Crystal record: Rb4ZnAs2 (R-3m)

Rb4ZnAs2 was built from Na4ZnAs2 (R-3m; itself a constructed crystal) by replacing Na by Rb.

Structure relaxed by r2SCAN in the program VASP. Also run on that structure: the hybrid HSE06 (VASP).

Computing times, on virtual CPUs of a shared AMD EPYC server
Method | k-points | One run
r2SCAN (VASP) | 5×5×5 | not given
rSCAN (GPAW) | 5×5×5 | 15 min on 2 CPUs
TASK (GPAW) | 5×5×5 | 19 min on 2 CPUs
HSE06 (VASP) | 3×3×3 | not given
PBE0 (VASP) | 3×3×3 | not given
One run is the wall time to compute the 7-atom cell from scratch, at fixed geometry with those k-points, plus any analysis of its bands, orbitals and charges, which differs between methods.

For the thermal conductivity, force constants were fitted to randomly displaced supercells, with k-meshes of their own, for the phonons' Boltzmann equation with three-phonon, four-phonon and isotope scattering. The crystal is perfect, ordered and at its 0 K volume, and conduction and scattering by electrons are left out. With r2SCAN or PBEsol, half of about 90 measured crystals came within a fifth and nine in ten within a factor of 2, not counting the softest and most anharmonic, for which no value is given. Heat that tunnels between modes is added, by Wigner's formula. Where no program gave Born charges under r2SCAN, PBEsol's were used, which in eleven tests changed a value by up to 4%. A learned potential lacks long-range dipole forces, and is typically 10 to 25% from DFT.

Band gap (eV): r2SCAN gives 0.95, HSE06 gives 1.22
Formation energy (eV/atom): r2SCAN gives −0.571
Volume per atom (Å³): r2SCAN gives 40.96
Mean lattice thermal conductivity at 300 K (W/(m K)): r2SCAN gives 0.78

In r2SCAN the gap is indirect; the valence edge is mainly As p; the conduction edge is mainly As s and Rb s. TASK in the program GPAW disagrees on the band gap, giving 2.57 eV. PBE0 typically makes a semiconductor's gap 0.5 eV too wide. The hybrid PBE0 in the program VASP disagrees on the band gap, giving 1.86 eV.

At 0 K, PBEsol in the program VASP finds no imaginary vibration at the zone centre.

The crystal is trigonal (R-3m). Its primitive cell in extended XYZ format, in Å:
7
Lattice="2.9991 5.1945 0 -2.9991 5.1945 0 0 -3.463 9.2032" pbc="T T T"
Rb 0 0 5.754
Rb 0 6.926 3.449
Rb 0 3.463 1.273
Rb 0 3.463 7.93
Zn 0 0 0
As 0 0 2.291
As 0 6.926 6.912